Relaxed surfaces of Hg2CdSe2S (Cmc21)

Miller indices refer to the conventional cell with roughly a = 13.1 Å, b = 7.5 Å, c = 7.1 Å. A slab's termination, or an adsorbate's site, needn't be the most stable one. Unless it was free, the lattice is the bulk crystal's, which may come from another functional.

A (100) slab with N added as an adsorbate (4 Cd, 8 Hg, 1 N, 4 S and 8 Se atoms, net moment 1 μB), relaxed in RPBE with the first 16 atoms held:
25
Lattice="7.2128 0 0 0 7.6343 0 0 0 25.3264" pbc="T T F"
Se 6.346 1.402 5.786
Se 2.74 6.233 5.786
Hg 3.863 0.875 6.475
Hg 0.256 6.76 6.475
Cd 0.059 2.644 8.007
Cd 3.666 4.991 8.007
S 2.695 2.563 8.11
S 6.301 5.071 8.11
Se 6.303 1.288 10.215
Se 2.696 6.346 10.215
Hg 3.538 1.352 10.342
Hg 7.145 6.282 10.342
Hg 7.145 2.465 12.484
Hg 3.538 5.17 12.484
Se 2.696 2.529 12.611
Se 6.303 5.105 12.611
Cd 3.28 1.117 14.84
S 5.991 1.511 14.761
S 2.46 5.393 14.828
Cd 6.863 6.74 14.833
N 1.941 6.924 15.014
Hg 0.246 3.133 16.338
Hg 4.113 4.049 17.038
Se 6.268 5.356 17.179
Se 2.491 2.126 17.288

A (100) slab (4 Cd, 8 Hg, 4 S and 8 Se atoms), relaxed in RPBE with the first 16 atoms held:
24
Lattice="7.2128 0 0 0 7.6343 0 0 0 25.3264" pbc="T T F"
Se 6.346 1.402 5.786
Se 2.74 6.233 5.786
Hg 3.863 0.875 6.475
Hg 0.256 6.76 6.475
Cd 0.059 2.644 8.007
Cd 3.666 4.991 8.007
S 2.695 2.563 8.11
S 6.301 5.071 8.11
Se 6.303 1.288 10.215
Se 2.696 6.346 10.215
Hg 3.538 1.352 10.342
Hg 7.145 6.282 10.342
Hg 7.145 2.465 12.484
Hg 3.538 5.17 12.484
Se 2.696 2.529 12.611
Se 6.303 5.105 12.611
S 6.301 1.258 14.718
S 2.694 6.377 14.72
Cd 3.664 1.17 14.818
Cd 0.06 6.466 14.817
Hg 0.262 2.951 16.346
Hg 3.872 4.685 16.352
Se 2.744 2.415 17.041
Se 6.354 5.223 17.042

A (100) slab with C added as an adsorbate (1 C, 4 Cd, 8 Hg, 4 S and 8 Se atoms), relaxed in RPBE with the first 16 atoms held:
25
Lattice="7.2128 0 0 0 7.6343 0 0 0 25.3264" pbc="T T F"
Se 6.346 1.402 5.786
Se 2.74 6.233 5.786
Hg 3.863 0.875 6.475
Hg 0.256 6.76 6.475
Cd 0.059 2.644 8.007
Cd 3.666 4.991 8.007
S 2.695 2.563 8.11
S 6.301 5.071 8.11
Se 6.303 1.288 10.215
Se 2.696 6.346 10.215
Hg 3.538 1.352 10.342
Hg 7.145 6.282 10.342
Hg 7.145 2.465 12.484
Hg 3.538 5.17 12.484
Se 2.696 2.529 12.611
Se 6.303 5.105 12.611
S 2.212 6.935 13.861
S 6.26 1.57 14.849
Cd 6.644 6.64 14.87
C 2.969 7.228 15.307
Cd 3.662 1.756 15.356
Hg 0.279 3.215 16.489
Hg 3.546 5.502 16.488
Se 6.301 5.47 17.164
Se 2.77 3.177 17.407

A (100) slab with C added as an adsorbate (1 C, 4 Cd, 8 Hg, 4 S and 8 Se atoms), relaxed in RPBE with the first 16 atoms held:
25
Lattice="7.2128 0 0 0 7.6343 0 0 0 25.3264" pbc="T T F"
Se 6.346 1.402 5.786
Se 2.74 6.233 5.786
Hg 3.863 0.875 6.475
Hg 0.256 6.76 6.475
Cd 0.059 2.644 8.007
Cd 3.666 4.991 8.007
S 2.695 2.563 8.11
S 6.301 5.071 8.11
Se 6.303 1.288 10.215
Se 2.696 6.346 10.215
Hg 3.538 1.352 10.342
Hg 7.145 6.282 10.342
Hg 7.145 2.465 12.484
Hg 3.538 5.17 12.484
Se 2.696 2.529 12.611
Se 6.303 5.105 12.611
S 2.325 6.453 14.607
S 6.37 1.402 14.826
Cd 3.856 1.784 14.877
Cd 6.738 6.506 14.895
C 2.434 6.156 16.219
Hg 0.555 2.999 16.697
Hg 3.909 4.74 16.952
Se 6.507 5.2 17.23
Se 2.914 2.137 17.299

A (100) slab with H added as an adsorbate (4 Cd, 1 H, 8 Hg, 4 S and 8 Se atoms), relaxed in RPBE with the first 16 atoms held:
25
Lattice="7.2128 0 0 0 7.6343 0 0 0 25.3264" pbc="T T F"
Se 6.346 1.402 5.786
Se 2.74 6.233 5.786
Hg 3.863 0.875 6.475
Hg 0.256 6.76 6.475
Cd 0.059 2.644 8.007
Cd 3.666 4.991 8.007
S 2.695 2.563 8.11
S 6.301 5.071 8.11
Se 6.303 1.288 10.215
Se 2.696 6.346 10.215
Hg 3.538 1.352 10.342
Hg 7.145 6.282 10.342
Hg 7.145 2.465 12.484
Hg 3.538 5.17 12.484
Se 2.696 2.529 12.611
Se 6.303 5.105 12.611
S 6.119 0.991 14.536
Cd 3.371 1.124 14.823
Cd 0.174 6.247 14.823
S 2.753 6.257 14.762
H 6.523 1.684 15.626
Hg 4.053 4.804 16.854
Se 3.081 2.079 17.328
Hg 1.143 3.69 17.336
Se 6.639 5.528 17.33

A (100) slab with H added as an adsorbate (4 Cd, 1 H, 8 Hg, 4 S and 8 Se atoms), relaxed in RPBE with the first 16 atoms held:
25
Lattice="7.2128 0 0 0 7.6343 0 0 0 25.3264" pbc="T T F"
Se 6.346 1.402 5.786
Se 2.74 6.233 5.786
Hg 3.863 0.875 6.475
Hg 0.256 6.76 6.475
Cd 0.059 2.644 8.007
Cd 3.666 4.991 8.007
S 2.695 2.563 8.11
S 6.301 5.071 8.11
Se 6.303 1.288 10.215
Se 2.696 6.346 10.215
Hg 3.538 1.352 10.342
Hg 7.145 6.282 10.342
Hg 7.145 2.465 12.484
Hg 3.538 5.17 12.484
Se 2.696 2.529 12.611
Se 6.303 5.105 12.611
S 6.323 1.351 14.74
S 2.618 6.524 14.681
Cd 7.154 6.562 14.74
Cd 3.733 1.305 14.873
Hg 3.273 4.749 16.233
Se 6.213 5.152 16.854
Hg 0.279 2.266 17.09
Se 3.084 2.448 17.27
H 6.3 6.247 17.855

A (100) slab with H added as an adsorbate (4 Cd, 1 H, 8 Hg, 4 S and 8 Se atoms, net moment 0.2 μB), relaxed in RPBE with the first 16 atoms held:
25
Lattice="7.2128 0 0 0 7.6343 0 0 0 25.3264" pbc="T T F"
Se 6.346 1.402 5.786
Se 2.74 6.233 5.786
Hg 3.863 0.875 6.475
Hg 0.256 6.76 6.475
Cd 0.059 2.644 8.007
Cd 3.666 4.991 8.007
S 2.695 2.563 8.11
S 6.301 5.071 8.11
Se 6.303 1.288 10.215
Se 2.696 6.346 10.215
Hg 3.538 1.352 10.342
Hg 7.145 6.282 10.342
Hg 7.145 2.465 12.484
Hg 3.538 5.17 12.484
Se 2.696 2.529 12.611
Se 6.303 5.105 12.611
H 1.997 7.425 13.368
S 2.434 6.715 14.433
S 6.349 1.377 14.778
Cd 3.781 1.416 14.866
Cd 6.901 6.485 14.874
Hg 0.39 2.864 16.852
Se 2.978 2.13 17.349
Hg 4.637 4.012 17.359
Se 6.614 5.563 17.378

A (100) slab with H added as an adsorbate (4 Cd, 1 H, 8 Hg, 4 S and 8 Se atoms), relaxed in RPBE with the first 16 atoms held:
25
Lattice="7.2128 0 0 0 7.6343 0 0 0 25.3264" pbc="T T F"
Se 6.346 1.402 5.786
Se 2.74 6.233 5.786
Hg 3.863 0.875 6.475
Hg 0.256 6.76 6.475
Cd 0.059 2.644 8.007
Cd 3.666 4.991 8.007
S 2.695 2.563 8.11
S 6.301 5.071 8.11
Se 6.303 1.288 10.215
Se 2.696 6.346 10.215
Hg 3.538 1.352 10.342
Hg 7.145 6.282 10.342
Hg 7.145 2.465 12.484
Hg 3.538 5.17 12.484
Se 2.696 2.529 12.611
Se 6.303 5.105 12.611
S 6.267 1.197 14.703
S 2.748 6.414 14.723
Cd 0.175 6.468 14.684
Cd 3.614 1.241 14.868
Hg 0.413 2.52 16.372
Se 6.378 4.95 16.811
Hg 3.2 4.959 16.963
Se 2.807 2.22 17.27
H 0.073 5.416 17.89
